Relaxed structures: Sr(111) on N-ended Ta2N(−12−11) (ε-Fe2N structure)

The metal film is strained to fit the substrate, and the learned potential PET-MAD placed it. DFT then relaxed the substrate's upper half and the film's two nearest planes, with the rest of the film rigid.

The strained film alone (28 Sr atoms), relaxed in r2SCAN+rVV10:
28
Lattice="7.2167 0 0 2.8489 14.1494 0 0 0 31.8055" pbc="T T F"
Sr 7.299 0.489 15.681
Sr 3.579 2.517 15.664
Sr 7.073 4.545 15.666
Sr 3.336 6.558 15.672
Sr 6.858 8.558 15.674
Sr 3.136 10.606 15.658
Sr 6.666 12.616 15.692
Sr 2.362 0.269 19.163
Sr 5.856 2.292 19.163
Sr 2.136 4.313 19.166
Sr 5.635 6.334 19.165
Sr 1.92 8.358 19.169
Sr 5.425 10.377 19.16
Sr 8.928 12.399 19.183
Sr 4.623 0.038 22.724
Sr 0.907 2.059 22.724
Sr 4.406 4.08 22.724
Sr 7.906 6.102 22.724
Sr 4.189 8.123 22.724
Sr 7.689 10.144 22.724
Sr 3.973 12.166 22.724
Sr 7.029 0.038 26.226
Sr 3.312 2.059 26.226
Sr 6.812 4.08 26.226
Sr 3.095 6.102 26.226
Sr 6.595 8.123 26.226
Sr 2.878 10.144 26.226
Sr 6.378 12.166 26.226

The substrate's slab alone (24 N and 48 Ta atoms), relaxed in r2SCAN+rVV10:
72
Lattice="7.2167 0 0 2.8489 14.1494 0 0 0 31.8055" pbc="T T F"
N 7.007 1.796 5.5
N 3.145 6.513 5.501
N 8.431 8.871 5.5
N 4.569 13.588 5.501
Ta 7.266 3.865 5.649
Ta 5.224 6.359 5.649
Ta 8.691 10.94 5.649
Ta 6.649 13.434 5.649
Ta 1.958 1.602 5.676
Ta 3.382 8.676 5.676
Ta 4.875 1.981 5.88
Ta 2.906 4.387 5.88
Ta 6.299 9.056 5.88
Ta 4.33 11.462 5.88
Ta 8.278 6.776 5.95
Ta 9.702 13.851 5.95
N 6.759 5.533 6.813
N 8.183 12.608 6.813
Ta 7.16 1.908 7.843
Ta 5.253 4.3 7.81
Ta 3.284 6.641 7.844
Ta 8.584 8.983 7.843
Ta 6.677 11.374 7.81
Ta 4.708 13.716 7.844
N 5.013 2.166 7.97
N 3.113 4.486 7.971
N 6.437 9.24 7.97
N 4.537 11.561 7.971
Ta 4.836 0.018 8.198
Ta 2.894 2.368 8.208
Ta 0.973 4.736 8.197
Ta 6.26 7.093 8.198
Ta 4.318 9.442 8.208
Ta 2.398 11.811 8.197
N 1.424 1.166 9.18
N 2.849 8.241 9.18
Ta 5.22 2.312 10.129
Ta 3.297 4.66 10.129
Ta 6.644 9.386 10.129
Ta 4.721 11.734 10.129
Ta 8.61 7.049 10.199
Ta 10.035 14.123 10.199
N 5.065 0.176 10.375
N 1.173 4.93 10.375
N 6.489 7.251 10.375
N 2.597 12.005 10.375
Ta 2.927 0.447 10.511
Ta 1.016 2.781 10.511
Ta 6.256 5.122 10.54
Ta 4.351 7.522 10.511
Ta 2.441 9.855 10.511
Ta 7.681 12.197 10.54
N 4.735 3.876 11.488
N 6.159 10.951 11.488
Ta 3.233 2.647 12.395
Ta 4.658 9.722 12.395
Ta 5.227 0.345 12.538
Ta 1.371 5.056 12.537
Ta 6.652 7.42 12.538
Ta 2.795 12.131 12.537
Ta 6.292 3.037 12.612
Ta 4.219 5.569 12.612
Ta 7.717 10.111 12.612
Ta 5.643 12.644 12.612
N 3.087 0.566 12.834
Ta 0.91 0.745 12.796
N 1.164 2.914 12.834
N 4.511 7.641 12.834
Ta 2.334 7.819 12.796
N 2.589 9.989 12.834
N 8.124 6.651 13.644
N 9.549 13.726 13.644

The strained film alone (28 Sr atoms), relaxed in r2SCAN+rVV10:
28
Lattice="7.2167 0 0 2.8489 14.1494 0 0 0 31.8055" pbc="T T F"
Sr 5.895 0.412 15.702
Sr 2.177 2.434 15.702
Sr 5.678 4.456 15.702
Sr 1.961 6.476 15.702
Sr 5.46 8.497 15.702
Sr 8.96 10.52 15.702
Sr 5.243 12.541 15.702
Sr 0.998 0.267 19.174
Sr 4.497 2.288 19.175
Sr 7.997 4.309 19.174
Sr 4.281 6.331 19.174
Sr 7.78 8.352 19.175
Sr 4.064 10.373 19.174
Sr 7.563 12.394 19.174
Sr 3.39 0.215 22.691
Sr 6.89 2.237 22.691
Sr 3.173 4.258 22.691
Sr 6.673 6.279 22.691
Sr 2.956 8.301 22.691
Sr 6.456 10.322 22.691
Sr 2.739 12.343 22.691
Sr 5.796 0.215 26.193
Sr 2.079 2.237 26.193
Sr 5.579 4.258 26.193
Sr 1.862 6.279 26.193
Sr 5.362 8.301 26.193
Sr 8.862 10.322 26.193
Sr 5.145 12.343 26.193
